Relaxed crystal structures

V15W (Pm-3m), no spin, relaxed in r2SCAN:
{"group": "Pm-3m", "cell": {"a": 5.992}, "sites": [["W", "1a", 0, 0, 0], ["V", "1b", 0.5, 0.5, 0.5], ["V", "3c", 0, 0.5, 0.5], ["V", "3d", 0.5, 0, 0], ["V", "8g", 0.2515, 0.2515, 0.2515]]}

V15Mo (Pm-3m), no spin, relaxed in r2SCAN:
{"group": "Pm-3m", "cell": {"a": 5.987}, "sites": [["Mo", "1a", 0, 0, 0], ["V", "1b", 0.5, 0.5, 0.5], ["V", "3c", 0, 0.5, 0.5], ["V", "3d", 0.5, 0, 0], ["V", "8g", 0.2507, 0.2507, 0.2507]]}

V8GaC4 (C2/m), relaxed in LDA:
{"group": "C2/m", "cell": {"a": 13.55, "b": 2.83, "c": 9.302, "beta": 128.88}, "sites": [["V", "4i", 0.0397, 0, 0.7485], ["V", "4i", 0.2958, 0, 0.9237], ["V", "4i", 0.3313, 0, 0.6638], ["V", "4i", 0.3803, 0, 0.4171], ["Ga", "2a", 0, 0, 0], ["C", "4i", 0.1454, 0, 0.4608], ["C", "4i", 0.3327, 0, 0.1666]]}
